Relaxed structures: amorphous Ge27Sb23In11Se39

A learned potential made each cell by melting and quenching, and DFT then relaxed it at 0 K.

A cell of the glass, with its volume free (27 Ge, 11 In, 23 Sb and 39 Se atoms), relaxed in r2SCAN+rVV10:
100
Lattice="14.134 0 0 0 14.134 0 0 0 14.134" pbc="T T T"
Se 10.941 6.947 0.059
Sb 13.546 7.21 0.126
Ge 10.914 1.205 0.23
Sb 8.595 14.002 0.353
Sb 0.001 3.887 0.531
Se 11.604 10.824 0.614
Sb 5.218 12.032 0.609
Se 10.788 3.566 0.712
Ge 2.696 3.77 0.832
Se 3.648 1.535 1.12
In 8.343 4.44 1.164
Ge 10.57 8.86 1.442
Se 1.09 11.107 1.422
Ge 0.191 1.34 1.483
Se 8.297 9.703 1.593
Ge 9.685 11.862 1.688
Se 12.325 0.125 1.873
Ge 2.585 9.299 1.991
Se 6.379 2.965 2.081
Se 5.157 6.713 2.504
Ge 3.126 5.456 2.687
Ge 13.272 6.929 2.768
Sb 4.861 10.444 2.939
Se 8.605 5.97 3.375
In 7.653 1.253 3.584
Se 11.535 8.388 3.626
Se 1.259 1.712 3.712
Sb 1.585 7.482 3.749
Sb 3.047 12.586 3.707
Se 10.175 1.917 3.909
Se 12.995 4.778 3.867
Se 7.311 12.881 4.046
Ge 9.25 11.362 4.119
In 6.385 4.644 4.241
In 10.475 4.53 4.348
Sb 13.474 12.134 4.506
Se 3.675 4.306 4.734
Se 11.059 12.887 5.322
Sb 13.383 1.814 5.387
Se 4.541 13.985 5.352
In 3.804 6.836 5.776
Sb 0.006 9.612 5.771
Se 2.365 10.889 5.765
Se 7.071 2.529 5.94
Ge 9.493 1.84 6.363
Ge 0.344 13.725 6.429
Se 6.363 6.142 6.588
Se 9.227 8.177 6.604
Ge 2.695 0.352 6.753
Se 5.955 10.353 6.828
Se 10.426 4.159 7.009
Ge 3.815 9.283 7.006
Sb 14.12 5.856 7.057
Ge 10.24 12.11 7.501
Se 2.73 2.539 7.73
Sb 0.158 3.019 7.835
Sb 7.898 13.5 7.788
In 7.975 4.639 8.037
Se 2.294 6.419 8.071
Sb 7.134 8.375 8.146
Ge 10.263 9.719 8.077
Ge 0.085 10.253 8.359
Se 3.378 12.973 8.557
Ge 14.114 12.717 8.651
Ge 12.31 8.989 9.247
Ge 11.779 13.06 9.167
Se 6.046 3.288 9.452
Sb 12.723 6.357 9.603
Sb 2.17 9.113 9.591
Se 8.594 10.187 9.7
In 5.861 12.618 9.653
Sb 11.157 1.453 9.788
Ge 8.834 0.254 10.134
Se 8.856 6.158 10.07
Ge 1.73 13.262 10.349
Sb 2.856 5.183 10.737
Se 4.845 6.873 10.765
Ge 7.022 1.65 10.919
Se 4.782 10.567 11.046
Sb 0.758 7.185 11.317
In 6.812 5.152 11.439
Ge 11.407 11.999 11.355
Se 12.068 9.676 11.55
Sb 2.275 1.443 11.644
In 10.571 4.269 11.641
Ge 2.337 11.132 11.593
Se 5.497 0.092 11.785
Sb 14.029 3.1 11.874
Sb 8.808 12.474 12.038
In 9.171 8.584 12.131
Ge 12.248 1.14 12.239
Se 13.234 13.091 12.512
Se 7.965 2.993 12.613
Sb 6.349 9.942 13.127
Se 4.048 4.678 13.204
Se 7.594 6.403 13.722
In 5.029 7.316 13.923
Ge 2.637 12.043 13.942
Se 2.533 8.18 14.029
Ge 1.923 0.317 14.07

A cell of the glass, with its volume free (27 Ge, 11 In, 23 Sb and 39 Se atoms), relaxed in r2SCAN+rVV10:
100
Lattice="14.1663 0 0 0 14.1663 0 0 0 14.1663" pbc="T T T"
Sb 4.888 6.515 0.03
Se 3.112 10.211 0.223
Sb 11.614 14.1 0.247
Se 4.029 13.856 0.33
Se 10.301 10.819 0.437
Se 13.573 8.856 0.528
Sb 7.084 9.419 0.746
Ge 11.877 2.459 1.244
In 5.389 11.673 1.18
Se 10.376 6.808 1.523
Ge 12.362 10.573 1.501
Ge 8.487 5.347 1.602
Ge 1.698 8.586 1.598
Se 13.471 12.783 1.69
Sb 0.318 5.465 1.861
Ge 3.302 3.539 2.021
Sb 1.77 1.362 2.292
Sb 9.402 2.857 2.323
Sb 5.251 7.986 2.441
Se 5.584 3.284 2.64
Ge 13.847 2.987 2.706
Sb 9.022 13.334 2.719
In 8.567 10.277 3.252
Se 2.52 5.326 3.423
Se 1.43 10.253 3.432
Ge 7.134 6.358 3.489
Ge 5.478 12.494 3.832
Ge 10.681 6.49 3.865
Ge 13.149 6.676 3.881
Se 11.774 10.215 3.888
Ge 13.02 12.58 4.316
Se 10.965 14.063 4.325
Ge 10.524 4.048 4.399
Ge 5.169 5.082 4.402
Ge 13.848 8.986 4.41
Se 5.849 10.257 4.705
Ge 7.314 13.909 4.685
Ge 12.863 3.372 4.928
Sb 2.886 1.41 5.038
Se 3.409 13.02 4.959
Sb 8.697 7.864 5.088
Se 6.101 1.668 5.425
Se 3.569 7.636 5.701
Se 0.613 0.231 5.869
Se 13.761 5.438 5.893
Sb 2.512 9.777 6.579
In 9.142 13.911 6.669
Sb 9.589 3.52 6.773
Se 14.105 9.053 6.771
Ge 13.453 1.918 6.907
Se 5.753 4.701 6.895
Se 9.229 11.227 6.863
Ge 7.993 5.713 7.092
In 6.72 10.523 7.156
Sb 12.766 11.976 7.521
In 5.641 0.49 7.699
In 11.595 5.372 7.667
Sb 11.601 0.38 8.078
In 4.326 6.81 8.104
Se 3.282 1.283 8.354
Se 1.815 5.768 8.491
Se 10.872 7.768 8.501
Se 6.663 8.376 8.65
Se 5.327 12.216 8.586
Se 7.888 1.13 8.955
In 2.701 13.027 8.966
Se 3 9.162 9.121
Sb 10.723 10.737 9.277
Se 0.43 11.852 9.309
Ge 13.933 2.568 9.374
Ge 0.861 7.901 9.52
Sb 8.462 5.12 9.739
Se 12.987 4.723 9.865
Sb 6.138 3.472 10.153
Ge 12.23 1.144 10.551
Ge 12.173 7.521 10.621
Se 4.928 5.796 10.701
Se 1.778 2.667 10.912
In 2.371 5.245 11.006
Se 10.572 12.763 11.04
Sb 6.682 9.265 11.211
In 8.31 13.968 11.158
Sb 10.742 3.319 11.326
Se 12.45 9.934 11.342
Se 3.306 12.058 11.437
Ge 7.942 6.857 11.702
Se 1.532 7.529 12.02
Ge 4.838 14.003 12.088
In 4.037 8.57 12.281
Ge 10.093 9.876 12.251
Se 10.216 7.31 12.442
Sb 13.659 13.99 12.366
Se 6.762 12.546 12.585
Se 8.948 1.817 12.879
Sb 6.527 2.912 12.989
Sb 0.616 2.285 13.257
Sb 12.557 4.146 13.449
Ge 7.236 5.432 13.623
Ge 2.066 12.451 13.588
Se 3.309 4.403 13.896

A cell of the glass, with its volume free (27 Ge, 11 In, 23 Sb and 39 Se atoms), relaxed in r2SCAN+rVV10:
100
Lattice="14.1805 0 0 0 14.1805 0 0 0 14.1805" pbc="T T T"
Sb 0.73 5.069 0.227
Se 7.207 5.527 0.185
Sb 2.215 7.535 0.631
In 0.864 1.886 0.719
In 9.193 2.683 0.895
Se 11.202 0.903 1.009
Ge 0.077 9.042 1.066
Se 0.219 13.065 1.186
Ge 5.382 6.794 1.405
Se 5.142 13.64 1.404
Ge 5.294 1.947 1.474
Ge 6.595 9.166 1.487
Se 8.972 8.237 1.58
Ge 1.516 11.047 1.586
In 3.339 4.692 1.855
Se 8.428 12.38 1.971
Se 12.566 7.843 2.337
Ge 13.547 5.617 2.452
Ge 12.828 1.801 2.64
Se 2.946 2.021 2.568
Se 11.563 4.163 2.556
In 10.035 10.396 2.761
Se 7.882 3.266 3.048
Ge 6.479 11.239 3.152
Sb 12.588 11.449 3.501
Se 5.955 6.965 3.788
Sb 2.835 11.028 3.933
Sb 9.069 14.026 3.994
Sb 2.519 6.712 4.163
In 9.746 4.317 4.546
Se 0.397 5.219 4.542
Sb 11.932 14.083 4.482
Se 6.022 0.016 4.794
In 3.423 0.66 4.835
Sb 0.951 9.04 4.835
Se 8.09 10.069 4.776
Sb 4.861 4.739 4.863
Se 9.467 6.851 4.861
Sb 1.175 13.18 4.905
In 6.67 2.575 5.783
Ge 9.226 11.973 5.771
Sb 11.611 10.813 6.086
Se 9.44 2.235 6.194
Se 3.073 2.843 6.318
Se 14.17 1.993 6.604
Sb 12.123 7.926 6.586
Ge 8.272 7.126 6.924
Ge 5.377 5.647 7.336
Sb 5.821 8.301 7.302
In 6.344 13.46 7.332
Se 12.074 5.108 7.36
Ge 1.17 12.257 7.427
Sb 1.691 9.593 7.636
Sb 12.299 0.718 7.843
Se 4.445 11.795 7.767
Se 7.688 5.036 7.915
Ge 12.927 12.218 7.872
Se 8.621 12.443 8.003
Se 1.845 6.116 8.094
Ge 3.521 1.596 8.331
In 0.251 4.036 8.3
Se 10.097 8.1 8.304
Se 5.953 1.621 8.399
Sb 10.309 2.871 8.589
Ge 13.432 8.931 8.756
Ge 3.798 5.206 9.193
Ge 1.88 13.905 9.212
Ge 10.901 5.867 9.452
Ge 13.759 0.838 10.032
Se 9.106 0.974 10.048
Sb 12.092 10.915 10.013
Ge 3.731 12.291 10.027
Se 3.05 3.137 10.085
Sb 6.072 8.44 10.231
Sb 3.38 9.533 10.302
Se 13.084 6.854 10.357
Se 13.687 3.143 10.662
Se 6.909 3.954 10.906
Ge 4.506 6.433 11.232
Se 5.474 13.31 11.313
Sb 0.365 10.876 11.543
Ge 8.429 2.407 11.806
Sb 2.131 7.488 11.885
Se 9.61 7.708 11.916
Sb 12.069 14.116 11.919
In 8.418 12.68 11.987
Se 1.97 0.546 12.551
Ge 5.682 4.791 12.75
Se 10.245 3.709 12.76
Sb 12.015 7.071 12.754
Ge 0.132 13.176 12.939
Ge 12.309 2.286 13.307
Ge 12.947 9.565 13.252
Se 7.056 10.214 13.385
In 3.92 13.187 13.441
Se 7.605 1.068 13.559
Ge 9.204 9.276 13.604
Se 4.109 3.204 13.656
Se 10.983 10.902 13.835
Se 2.963 10.761 13.86

A cell of the glass, with its volume free (27 Ge, 11 In, 23 Sb and 39 Se atoms), relaxed in r2SCAN+rVV10:
100
Lattice="14.1182 0 0 0 14.1182 0 0 0 14.1182" pbc="T T T"
Ge 1.773 4.324 0.023
Se 11.942 1.095 0.159
Sb 11.775 4.59 0.244
Se 4.673 7.384 0.207
In 10.752 12.877 0.253
Ge 6.914 12.993 0.414
Ge 0.089 0.973 0.817
Sb 9.028 4.148 0.839
Sb 9.575 8.325 0.892
Ge 4.023 3.408 1.042
Se 1.38 6.548 1.347
Se 6.912 10.853 1.419
Se 3.809 0.932 1.543
Se 3.198 10.996 1.505
Ge 0.826 11.04 1.713
Ge 0.747 3.042 1.921
Se 7.605 0.374 2.219
Ge 3.58 6.808 2.431
Ge 9.143 6.237 2.468
Se 0.523 13.411 2.484
Se 10.767 11.778 2.669
Sb 12.569 3.949 2.892
Se 12.44 8.187 2.895
Se 6.83 6.71 3.079
Ge 13.828 6.255 3.176
Sb 4.446 4.413 3.495
In 8.091 11.842 3.543
In 5.368 0.392 3.648
In 12.217 13.724 3.822
In 9.904 1.278 4.036
Sb 2.32 2.465 3.976
Se 8.041 3.14 4.127
Sb 3.809 9.007 4.064
Sb 13.707 10.146 4.051
Se 10.438 6.149 4.59
Se 8.369 9.324 4.846
Se 5.507 12.111 4.844
Ge 1.472 8.683 5.3
Sb 1.032 6.05 5.426
Ge 7.452 7.018 5.429
Ge 9.435 4.262 5.628
Se 8.955 13.275 5.722
Ge 0.387 2.847 5.865
Sb 1.625 12.516 5.977
Se 5.616 1.404 6.148
Ge 5.165 7.853 6.094
Sb 13.517 0.193 6.303
Se 11.199 2.748 6.295
Sb 11.629 10.642 6.29
Ge 6.691 13.35 6.582
In 3.258 0.383 7.105
Sb 12.79 5.893 7.077
Sb 8.876 10.258 7.218
Se 4.031 5.945 7.279
Se 2.249 2.81 7.525
Ge 1.343 9.075 7.738
Se 5.309 9.59 7.747
Se 8.473 4.509 7.776
Sb 12.822 8.594 7.831
Se 9.039 7.827 8.225
Ge 1.129 11.427 8.428
Ge 10.31 3.11 8.58
Ge 5.245 4.06 8.846
Ge 2.396 6.992 8.761
Sb 12.586 12.096 8.851
Sb 0.083 2.745 9.11
Ge 0.455 5.403 9.062
Sb 6.716 12.837 9.33
Se 9.352 12.732 9.429
Se 6.709 1.345 9.687
In 6.279 8.075 9.66
Se 3.604 14.068 9.698
In 9.378 1.103 10.057
Se 6.706 5.514 10.367
Ge 9.767 8.528 10.424
Ge 2.472 12.108 10.438
Sb 12.265 9.622 10.474
Se 3.509 3.594 10.741
Se 3.64 7.65 10.715
Ge 11.137 4.252 10.811
Se 13.041 13.934 10.853
Se 14.107 6.133 11.304
Se 7.74 9.485 11.327
Se 4.44 11.072 11.479
Ge 10.327 6.499 11.792
In 5.073 1.653 11.854
Sb 13.605 3.621 11.949
Se 9.64 2.781 11.992
Ge 0.732 13.023 12.024
In 4.655 5.539 12.156
Se 0.966 9.299 12.359
Se 8.618 13.195 12.926
Se 1.574 0.923 13.049
Sb 8.132 6.418 13.342
Se 11.806 10.76 13.259
In 3.323 9.559 13.401
Ge 0.012 11.136 13.503
Sb 4.449 13.502 13.533
Se 5.915 3.596 13.69
Sb 12 7.398 13.739

A cell of the glass, with its volume free (27 Ge, 11 In, 23 Sb and 39 Se atoms), relaxed in r2SCAN+rVV10:
100
Lattice="14.0701 0 0 0 14.0701 0 0 0 14.0701" pbc="T T T"
Ge 4.404 12.412 0.123
In 6.514 2.238 0.19
Se 2.123 3.995 0.27
Ge 8.712 6.153 0.348
Se 11.087 7.25 0.294
Se 0.637 7.803 0.338
Se 4.316 7.366 0.544
In 13.339 11.897 0.503
Se 10.059 10.826 0.638
Ge 4.294 4.986 0.657
Se 1.234 13.745 0.669
Sb 13.601 1.552 0.865
Ge 11.948 9.363 1.462
Se 4.301 1.522 1.617
In 0.621 5.52 1.711
In 7.492 10.507 1.854
Se 7.613 3.663 2.13
Se 12.389 4.524 2.404
Sb 8.023 7.809 2.62
Sb 9.427 0.774 2.664
Sb 4.74 13.165 2.735
Ge 5.527 4.645 2.771
Se 5.103 10.467 3.342
Sb 12.497 11.966 3.329
Sb 12.299 0.838 3.408
Sb 1.16 10.85 3.362
Sb 3.54 8.264 3.508
Sb 9.324 12.02 3.522
Ge 4.467 2.68 3.732
Ge 5.836 6.851 3.816
Se 2.142 5.635 3.888
Ge 11.745 8.589 3.887
Sb 1.813 2.857 3.99
Ge 11.629 6.036 4.125
Sb 2.133 13.438 4.161
Sb 9.132 5.156 4.628
Sb 9.3 9.08 4.98
Ge 8.266 1.188 5.065
Ge 13.895 9.176 5.098
Ge 5.861 1.8 5.589
In 12.161 2.782 5.738
In 6.212 9.898 5.866
Ge 8.589 12.976 5.882
Se 12.81 5.399 6.139
In 1.065 6.969 6.116
Se 3.235 8.876 6.11
Ge 9.489 2.962 6.201
Ge 6.442 7.191 6.184
Se 12.741 12.824 6.447
Se 6.004 4.058 6.471
Ge 2.189 2.662 6.609
Sb 3.189 12.545 6.635
Sb 8.994 6.88 6.889
Se 6.579 12.274 6.905
Ge 4.013 0.95 7.111
Ge 13.267 10.512 7.097
Se 0.063 1.756 7.449
Se 2.493 4.903 7.518
Sb 10.468 13.652 7.669
Se 11.24 9.627 7.987
Sb 7.871 3.956 8.266
Sb 4.84 7.294 8.341
Sb 0.709 12.162 8.616
Se 13.998 7.073 9.01
Se 11.359 3.466 9.192
Se 6.599 9.052 9.152
Ge 10.619 11.565 9.291
Se 4.276 1.676 9.416
Ge 13.692 3.029 9.504
Se 8.083 0.384 9.56
Se 2.262 9.909 9.632
Sb 1.326 5.093 9.932
Se 5.908 5.474 9.934
Se 5.053 11.985 10.005
Ge 6.648 2.369 10.181
Se 10.544 7.147 10.366
Ge 12.658 12.242 10.41
In 7.831 7.148 10.503
Ge 3.311 13.608 10.627
Se 8.813 10.913 10.716
Ge 0.663 8.584 10.956
Ge 11.021 4.918 11.078
Se 0.107 1.483 11.272
In 9.688 1.532 11.387
Ge 12.073 0.319 11.488
Sb 4.042 9.768 11.628
In 6.958 12.96 11.596
Se 9.045 4.031 11.998
Sb 12.891 10.31 12.13
Se 13.017 4.698 12.371
In 10.073 9.272 12.527
Ge 12.939 7.166 12.647
Sb 2.521 7.257 12.578
Se 4.573 0.269 12.693
Se 5.439 4.115 12.842
Se 7.691 7.975 12.977
Se 8.237 0.404 13.425
Se 2.615 11.013 13.434
Se 6.305 11.054 13.554
Se 11.729 0.015 13.884

A cell of the glass, with its volume free (27 Ge, 11 In, 23 Sb and 39 Se atoms), relaxed in r2SCAN+rVV10:
100
Lattice="14.1965 0 0 0 14.1965 0 0 0 14.1965" pbc="T T T"
In 2.091 7.541 0.165
Sb 6.191 8.151 0.524
Ge 0.077 13.489 0.558
Ge 3.545 11.516 1.008
Se 4.131 13.859 1.129
Ge 12.532 8.726 1.22
Sb 7.736 11.733 1.492
Ge 1.075 11.457 1.608
Se 9.181 7.531 1.709
Se 11.312 10.775 1.746
Ge 7.943 3.372 1.81
Ge 2.373 3.369 1.982
In 12.391 3.484 2.332
Se 4.669 4.538 2.417
Sb 5.425 10.214 2.406
Sb 0.177 1.077 2.537
Se 2.518 8.332 2.635
Se 9.683 1.738 2.686
Ge 10.333 13.522 2.654
Ge 10.852 6.064 2.955
Se 0.891 4.805 3.419
In 9.929 9.417 3.461
Sb 13.811 8.188 3.611
Se 8.668 4.992 3.736
Ge 6.313 1.58 3.779
Ge 2.287 13.923 3.759
Sb 13.801 11.141 3.921
In 3.365 6.263 4.037
Se 6.465 13.385 4.449
Sb 12.473 14.132 4.405
Se 3.871 1.659 4.477
Ge 8.836 12.82 4.704
Se 11.363 7.764 4.912
In 9.646 2.966 5.141
Se 8.356 10.492 5.164
Se 3.655 11.324 5.178
Se 12.235 2.456 5.309
Se 5.346 7.807 5.343
Ge 1.019 3.47 5.532
Se 7.155 2.477 6.026
Se 3.305 4.611 6.12
Se 1.493 8.356 6.215
Se 1.443 14.089 6.165
In 4.294 13.886 6.264
Ge 3.777 9.238 6.449
Sb 1.225 11.473 6.362
Se 13.856 5.347 6.647
Se 9.861 13.471 6.835
Sb 6.127 5.897 7.417
In 1.974 6.2 7.831
In 8.363 1.076 7.958
Se 12.778 11.109 7.989
Se 10.03 3.336 8.063
Ge 13.317 8.643 8.089
In 9.801 10.742 8.087
Se 8.391 7.13 8.326
In 12.52 4.127 8.492
Sb 6.565 10.497 8.467
Ge 4.643 0.635 8.731
Sb 3.801 9.836 9.03
Se 3.489 2.751 9.051
Se 14.066 2.06 9.214
Sb 4.253 6.99 9.394
Se 6.685 4.033 9.54
Sb 12.176 0.314 9.713
Se 3.172 13.201 9.669
Se 11.597 6.206 9.835
In 9.145 4.972 10.072
Se 0.34 8.719 10.18
Sb 14.045 12.322 10.186
Sb 6.815 0.792 10.273
Sb 7.187 8.395 10.316
Ge 6.906 12.342 10.36
Se 1.083 5.363 10.546
Se 9.277 12.202 10.892
Ge 0.833 3.094 11.308
Ge 3.175 2.164 11.373
Ge 5.784 5.271 11.494
Ge 13.463 6.808 11.508
Sb 9.5 9.592 11.769
Ge 3.481 13.927 12.049
Se 9.757 2.499 12.071
Ge 11.845 1.22 12.234
Sb 12.445 11.034 12.202
Se 8.182 5.754 12.519
Ge 5.952 11.685 12.511
Se 0.992 13.939 12.536
Sb 4.246 8.193 12.648
Sb 3.409 10.909 12.565
Se 4.985 3.151 12.82
Se 13.37 2.912 12.989
Ge 7.556 10.12 13.555
Ge 9.525 4.174 13.904
Se 11.562 5.509 13.908
Ge 10.727 7.81 13.945
Sb 0.237 9.758 13.919
Sb 11.709 13.28 13.927
Sb 6.421 13.801 14.138
Se 1.789 4.887 14.164
Ge 4.312 5.225 14.19
